Relaxed structures from a DFT study of Ti(OMe)4 adsorbed on Si0.5Ge0.5(100)-(2×1), with one H on each dimer atom

They can include metastable forms and reference structures, such as a clean host or a free molecule. Learned potentials proposed many of the starting structures, and made any amorphous part.

A slab (C4Ge28H36O4Si28Ti), relaxed in r2SCAN+rVV10 with the first 32 atoms held:
101
Lattice="11.0667 0 0 0 11.0667 0 0 0 35" pbc="T T F"
H 3.598 0.842 5.015
H 9.121 0.841 5.006
H 4.704 1.916 5.021
H 10.257 1.954 5.036
H 0.807 3.582 5.037
H 6.372 3.599 5.017
H 1.93 4.685 5.029
H 7.483 4.721 5.046
H 9.133 6.326 5.044
H 3.584 6.371 5
H 4.724 7.489 5.036
H 10.237 7.505 5.044
H 0.831 9.102 5.049
H 6.342 9.119 5.042
H 1.928 10.234 5.017
H 7.467 10.225 5.018
Ge 2.767 0 5.959
Ge 8.3 0 5.959
Si 0 2.767 5.959
Ge 5.533 2.767 5.959
Ge 2.767 5.533 5.959
Si 8.3 5.533 5.959
Si 0 8.3 5.959
Si 5.533 8.3 5.959
Si 1.383 1.383 7.343
Ge 6.917 1.383 7.343
Si 4.15 4.15 7.343
Ge 9.683 4.15 7.343
Si 1.383 6.917 7.343
Si 6.917 6.917 7.343
Ge 4.15 9.683 7.343
Ge 9.683 9.683 7.343
Si 2.729 2.807 8.676
Si 0.054 5.512 8.702
Ge 5.533 5.529 8.722
Ge 2.754 8.275 8.741
Si 8.258 8.306 8.687
Si 5.549 11.049 8.714
Ge 11.06 0.046 8.759
Ge 8.33 2.741 8.788
Ge 4.123 1.387 9.989
Ge 9.668 6.903 9.978
Si 1.393 9.7 10.049
Si 1.374 4.13 10.135
Si 6.929 4.158 10.067
Si 9.712 1.4 10.229
Ge 4.161 6.913 10.222
Ge 6.905 9.669 10.169
Si 8.283 5.549 11.343
Si 2.763 11.057 11.343
Ge 5.54 2.768 11.389
Ge 11.056 8.322 11.361
Si 0.04 2.767 11.57
Ge 2.735 5.485 11.63
Si 5.533 8.305 11.632
Ge 8.335 11.063 11.64
Si 1.461 1.292 12.81
Ge 9.633 4.241 12.829
Si 6.989 6.84 12.829
Si 4.079 9.78 12.816
Ge 1.287 6.988 12.936
Si 9.78 9.61 12.902
Ge 6.832 1.429 12.969
Ge 4.226 4.064 12.977
Si 4.98 0.439 14.122
Si 6.088 5.072 14.103
Si 10.508 6.053 14.124
Ge 8.791 7.789 14.108
Ge 2.262 8.895 14.113
Si 0.504 10.602 14.058
Ge 3.251 2.156 14.163
Ge 7.801 3.33 14.161
H 5.781 5.515 15.495
H 10.82 5.654 15.529
H 8.367 8.164 15.538
H 0.161 11.013 15.453
H 5.289 11.006 15.489
H 2.788 2.464 15.591
H 8.293 3.046 15.586
H 2.215 4.932 15.558
H 3.492 6.17 15.596
H 2.663 8.584 15.565
C 2.903 5.481 16.212
H 7.238 1.039 16.484
O 5.774 2.466 16.723
H 8.078 5.423 16.837
O 3.732 4.585 16.883
H 2.311 6.068 16.921
C 6.668 1.524 17.283
H 7.226 6.814 17.54
Ti 5.138 3.87 17.724
C 7.576 5.796 17.739
H 6.119 0.754 17.834
H 7.382 2 17.966
O 6.507 4.972 18.098
H 8.306 5.83 18.553
H 2.527 2.916 19.087
O 4.577 3.16 19.286
H 3.42 1.513 19.714
C 3.362 2.605 19.724
H 3.16 2.932 20.748

A slab (C4Ge28H36O4Si28Ti), relaxed in r2SCAN+rVV10 with the first 32 atoms held:
101
Lattice="11.0667 0 0 0 11.0667 0 0 0 35" pbc="T T F"
H 3.598 0.842 5.015
H 9.121 0.841 5.006
H 4.704 1.916 5.021
H 10.257 1.954 5.036
H 0.807 3.582 5.037
H 6.372 3.599 5.017
H 1.93 4.685 5.029
H 7.483 4.721 5.046
H 9.133 6.326 5.044
H 3.584 6.371 5
H 4.724 7.489 5.036
H 10.237 7.505 5.044
H 0.831 9.102 5.049
H 6.342 9.119 5.042
H 1.928 10.234 5.017
H 7.467 10.225 5.018
Ge 2.767 0 5.959
Ge 8.3 0 5.959
Si 0 2.767 5.959
Ge 5.533 2.767 5.959
Ge 2.767 5.533 5.959
Si 8.3 5.533 5.959
Si 0 8.3 5.959
Si 5.533 8.3 5.959
Si 1.383 1.383 7.343
Ge 6.917 1.383 7.343
Si 4.15 4.15 7.343
Ge 9.683 4.15 7.343
Si 1.383 6.917 7.343
Si 6.917 6.917 7.343
Ge 4.15 9.683 7.343
Ge 9.683 9.683 7.343
Si 2.729 2.807 8.677
Si 0.053 5.512 8.703
Ge 5.534 5.529 8.722
Ge 2.755 8.274 8.74
Si 8.258 8.306 8.688
Si 5.55 11.049 8.716
Ge 11.061 0.045 8.758
Ge 8.331 2.74 8.787
Ge 4.125 1.389 9.993
Ge 9.667 6.902 9.98
Si 1.393 9.698 10.047
Si 1.374 4.129 10.136
Si 6.931 4.158 10.065
Si 9.712 1.399 10.228
Ge 4.161 6.912 10.221
Ge 6.905 9.668 10.17
Si 8.281 5.548 11.346
Si 2.763 11.054 11.341
Ge 5.544 2.771 11.39
Ge 11.056 8.321 11.361
Si 0.037 2.768 11.57
Ge 2.737 5.485 11.63
Si 5.535 8.3 11.633
Ge 8.337 11.064 11.641
Si 1.455 1.286 12.806
Ge 9.63 4.239 12.832
Si 6.986 6.833 12.835
Si 4.079 9.775 12.814
Ge 1.287 6.985 12.935
Si 9.779 9.607 12.903
Ge 6.839 1.434 12.971
Ge 4.236 4.074 12.978
Si 4.987 0.433 14.112
Ge 3.259 2.153 14.134
Si 6.085 5.08 14.133
Si 10.509 6.053 14.122
Ge 8.79 7.786 14.108
Ge 2.265 8.889 14.115
Si 0.504 10.597 14.059
Ge 7.797 3.337 14.172
H 5.776 5.524 15.521
H 10.822 5.655 15.527
H 8.367 8.155 15.54
H 0.155 11.009 15.452
H 5.288 11.005 15.484
H 2.8 2.461 15.568
H 8.296 3.047 15.591
H 3.312 6.051 15.63
H 2.667 8.572 15.567
H 2.116 4.735 15.684
C 2.803 5.338 16.29
H 7.264 1.002 16.455
O 5.785 2.406 16.729
H 3.049 0.124 16.894
O 3.742 4.53 16.928
H 2.215 5.903 17.021
C 6.726 1.499 17.269
H 1.551 0.895 17.458
C 2.57 0.621 17.747
Ti 4.424 3.093 17.753
H 6.237 0.726 17.873
H 7.453 2.025 17.896
O 3.288 1.755 18.139
H 2.519 10.978 18.578
H 5.466 5.662 19.18
O 5.179 3.613 19.308
H 6.863 4.715 19.738
C 5.772 4.797 19.778
H 5.476 4.967 20.817

A slab (C4Ge28H36O4Si28Ti), relaxed in r2SCAN+rVV10 with the first 32 atoms held:
101
Lattice="11.0667 0 0 0 11.0667 0 0 0 35" pbc="T T F"
H 3.598 0.842 5.015
H 9.121 0.841 5.006
H 4.704 1.916 5.021
H 10.257 1.954 5.036
H 0.807 3.582 5.037
H 6.372 3.599 5.017
H 1.93 4.685 5.029
H 7.483 4.721 5.046
H 9.133 6.326 5.044
H 3.584 6.371 5
H 4.724 7.489 5.036
H 10.237 7.505 5.044
H 0.831 9.102 5.049
H 6.342 9.119 5.042
H 1.928 10.234 5.017
H 7.467 10.225 5.018
Ge 2.767 0 5.959
Ge 8.3 0 5.959
Si 0 2.767 5.959
Ge 5.533 2.767 5.959
Ge 2.767 5.533 5.959
Si 8.3 5.533 5.959
Si 0 8.3 5.959
Si 5.533 8.3 5.959
Si 1.383 1.383 7.343
Ge 6.917 1.383 7.343
Si 4.15 4.15 7.343
Ge 9.683 4.15 7.343
Si 1.383 6.917 7.343
Si 6.917 6.917 7.343
Ge 4.15 9.683 7.343
Ge 9.683 9.683 7.343
Si 2.724 2.81 8.673
Si 0.05 5.515 8.703
Ge 5.53 5.534 8.72
Ge 2.75 8.279 8.743
Si 8.262 8.304 8.689
Si 5.553 11.046 8.713
Ge 11.063 0.041 8.762
Ge 8.333 2.736 8.786
Ge 4.121 1.386 9.977
Ge 9.67 6.905 9.991
Si 1.366 4.13 10.134
Si 6.932 4.161 10.051
Si 1.39 9.697 10.064
Si 9.713 1.391 10.232
Ge 4.16 6.922 10.221
Ge 6.914 9.67 10.17
Si 8.274 5.543 11.342
Si 2.77 11.063 11.343
Ge 5.54 2.771 11.362
Ge 11.055 8.319 11.39
Si 0.032 2.763 11.571
Ge 2.723 5.497 11.616
Si 5.542 8.31 11.63
Ge 8.347 11.053 11.654
Si 1.457 1.288 12.809
Ge 9.63 4.244 12.829
Si 6.993 6.843 12.83
Si 4.084 9.78 12.815
Ge 6.829 1.44 12.944
Ge 4.226 4.08 12.932
Si 9.781 9.598 12.948
Ge 1.29 6.977 12.963
Si 4.978 0.462 14.102
Ge 3.251 2.189 14.129
Ge 7.773 3.346 14.148
Si 6.058 5.089 14.096
Si 10.511 6.031 14.145
Ge 8.792 7.758 14.139
Ge 2.291 8.882 14.124
Si 0.536 10.586 14.068
H 5.3 0.044 15.5
H 5.714 5.5 15.491
H 10.805 5.543 15.519
H 7.797 10.541 15.529
H 0.236 11.025 15.463
H 2.829 2.543 15.565
H 8.18 3.041 15.6
H 8.329 8.086 15.563
H 2.764 8.596 15.555
H 9.083 0.696 15.654
C 8.463 11.063 16.226
H 1.73 6.628 16.501
O 0.249 8.038 16.742
H 2.517 10.959 16.834
H 7.848 0.571 16.926
O 9.253 10.14 16.906
C 1.147 7.098 17.299
H 1.657 1.307 17.477
C 2.013 0.3 17.719
Ti 10.663 9.429 17.748
H 0.6 6.316 17.836
H 1.849 7.573 17.995
O 0.948 10.553 18.113
H 2.742 0.373 18.531
H 8.066 8.452 19.145
O 10.116 8.719 19.316
C 8.905 8.199 19.803
H 8.97 7.11 19.883
H 8.704 8.608 20.797

A slab (C4Ge28H36O4Si28Ti), relaxed in r2SCAN+rVV10 with the first 32 atoms held:
101
Lattice="11.0667 0 0 0 11.0667 0 0 0 35" pbc="T T F"
H 3.598 0.842 5.015
H 9.121 0.841 5.006
H 4.704 1.916 5.021
H 10.257 1.954 5.036
H 0.807 3.582 5.037
H 6.372 3.599 5.017
H 1.93 4.685 5.029
H 7.483 4.721 5.046
H 9.133 6.326 5.044
H 3.584 6.371 5
H 4.724 7.489 5.036
H 10.237 7.505 5.044
H 0.831 9.102 5.049
H 6.342 9.119 5.042
H 1.928 10.234 5.017
H 7.467 10.225 5.018
Ge 2.767 0 5.959
Ge 8.3 0 5.959
Si 0 2.767 5.959
Ge 5.533 2.767 5.959
Ge 2.767 5.533 5.959
Si 8.3 5.533 5.959
Si 0 8.3 5.959
Si 5.533 8.3 5.959
Si 1.383 1.383 7.343
Ge 6.917 1.383 7.343
Si 4.15 4.15 7.343
Ge 9.683 4.15 7.343
Si 1.383 6.917 7.343
Si 6.917 6.917 7.343
Ge 4.15 9.683 7.343
Ge 9.683 9.683 7.343
Si 2.724 2.81 8.674
Si 0.049 5.515 8.704
Ge 5.53 5.534 8.719
Ge 2.751 8.279 8.742
Si 8.262 8.304 8.69
Si 5.553 11.047 8.714
Ge 11.063 0.041 8.761
Ge 8.333 2.737 8.786
Ge 4.12 1.386 9.978
Ge 9.671 6.906 9.994
Si 1.365 4.13 10.135
Si 6.93 4.16 10.051
Si 1.392 9.697 10.061
Si 9.713 1.392 10.23
Ge 4.159 6.921 10.22
Ge 6.913 9.67 10.171
Si 8.273 5.542 11.343
Si 2.768 11.063 11.343
Ge 5.539 2.771 11.363
Ge 11.059 8.322 11.389
Si 0.033 2.76 11.572
Ge 2.723 5.498 11.618
Si 5.538 8.311 11.63
Ge 8.347 11.054 11.653
Si 1.453 1.283 12.811
Ge 9.63 4.24 12.829
Si 6.985 6.84 12.828
Si 4.08 9.78 12.816
Ge 6.828 1.439 12.944
Ge 4.222 4.076 12.934
Si 9.79 9.608 12.945
Ge 1.296 6.983 12.964
Si 4.976 0.462 14.1
Ge 3.246 2.184 14.131
Si 6.055 5.085 14.098
Si 10.516 6.03 14.139
Ge 8.798 7.759 14.112
Ge 2.287 8.889 14.132
Si 0.532 10.594 14.092
Ge 7.774 3.343 14.15
H 5.298 0.045 15.498
H 5.704 5.495 15.49
H 10.8 5.551 15.519
H 8.342 8.094 15.54
H 0.23 11.035 15.482
H 8.924 0.59 15.616
H 2.822 2.525 15.57
H 8.182 3.035 15.603
H 2.767 8.597 15.557
H 7.698 10.368 15.633
C 8.374 10.961 16.261
H 1.715 6.603 16.489
H 8.443 5.778 16.838
O 0.246 8.019 16.752
O 9.268 10.139 16.942
H 7.77 0.479 16.963
C 1.191 7.121 17.298
H 6.997 6.573 17.497
C 8.021 6.261 17.728
Ti 9.938 8.696 17.763
H 0.71 6.364 17.929
H 1.929 7.659 17.903
O 8.789 7.36 18.118
H 7.988 5.527 18.539
H 10.887 0.195 19.273
O 10.663 9.202 19.336
H 1.214 10.345 19.888
C 0.121 10.392 19.867
H 10.827 10.526 20.89

A slab (C4Ge28H36O4Si28Ti), relaxed in r2SCAN+rVV10 with the first 32 atoms held:
101
Lattice="11.0667 0 0 0 11.0667 0 0 0 35" pbc="T T F"
H 3.598 0.842 5.015
H 9.121 0.841 5.006
H 4.704 1.916 5.021
H 10.257 1.954 5.036
H 0.807 3.582 5.037
H 6.372 3.599 5.017
H 1.93 4.685 5.029
H 7.483 4.721 5.046
H 9.133 6.326 5.044
H 3.584 6.371 5
H 4.724 7.489 5.036
H 10.237 7.505 5.044
H 0.831 9.102 5.049
H 6.342 9.119 5.042
H 1.928 10.234 5.017
H 7.467 10.225 5.018
Ge 2.767 0 5.959
Ge 8.3 0 5.959
Si 0 2.767 5.959
Ge 5.533 2.767 5.959
Ge 2.767 5.533 5.959
Si 8.3 5.533 5.959
Si 0 8.3 5.959
Si 5.533 8.3 5.959
Si 1.383 1.383 7.343
Ge 6.917 1.383 7.343
Si 4.15 4.15 7.343
Ge 9.683 4.15 7.343
Si 1.383 6.917 7.343
Si 6.917 6.917 7.343
Ge 4.15 9.683 7.343
Ge 9.683 9.683 7.343
Si 2.724 2.808 8.677
Si 0.052 5.511 8.702
Ge 5.542 5.516 8.718
Ge 2.745 8.296 8.737
Si 8.26 8.304 8.688
Si 5.554 11.045 8.714
Ge 0.004 0.042 8.765
Ge 8.319 2.743 8.789
Ge 4.123 1.383 9.983
Ge 9.666 6.9 9.983
Si 1.366 4.129 10.137
Si 6.913 4.139 10.094
Si 1.412 9.719 10.086
Si 9.708 1.399 10.211
Ge 4.16 6.918 10.17
Ge 6.911 9.668 10.172
Si 2.797 0.02 11.394
Ge 5.49 2.756 11.421
Si 8.282 5.536 11.351
Ge 11.05 8.331 11.364
Ge 8.343 0.006 11.638
Si 0.03 2.746 11.562
Ge 2.746 5.518 11.58
Si 5.535 8.268 11.597
Si 1.469 1.318 12.83
Ge 9.635 4.226 12.835
Si 6.992 6.831 12.833
Si 4.089 9.719 12.811
Ge 1.29 6.98 12.911
Si 9.781 9.615 12.918
Ge 6.833 1.453 12.97
Ge 4.17 4.098 12.955
Si 6.05 5.08 14.098
Si 10.532 6.035 14.117
Ge 8.808 7.77 14.109
Ge 2.257 8.869 14.12
Si 0.518 10.605 14.064
Ge 7.786 3.346 14.177
Si 5.57 10.897 14.187
Ge 2.818 2.602 14.336
H 6.622 9.916 14.592
H 1.718 3.609 14.793
H 5.735 5.515 15.495
H 10.868 5.646 15.52
H 8.383 8.121 15.547
H 0.185 10.999 15.468
H 8.249 3.021 15.603
H 2.656 8.52 15.568
O 4.827 0.2 15.686
H 2.996 5.368 15.85
H 5.117 9.302 16.337
Ti 4.136 2.104 16.594
C 5.159 10.316 16.738
C 3.125 5.063 16.894
O 5.924 2.224 16.996
O 3.653 3.772 16.96
H 6.159 10.531 17.115
H 2.149 5.099 17.386
H 3.803 5.767 17.385
H 6.487 4.144 17.521
H 4.417 10.432 17.523
O 3.063 1.181 17.715
C 6.548 3.114 17.889
H 7.603 2.843 17.991
H 1.097 1.022 18.271
C 2.026 1.486 18.612
H 1.875 2.568 18.681
H 6.084 3.072 18.881
H 2.267 1.099 19.607
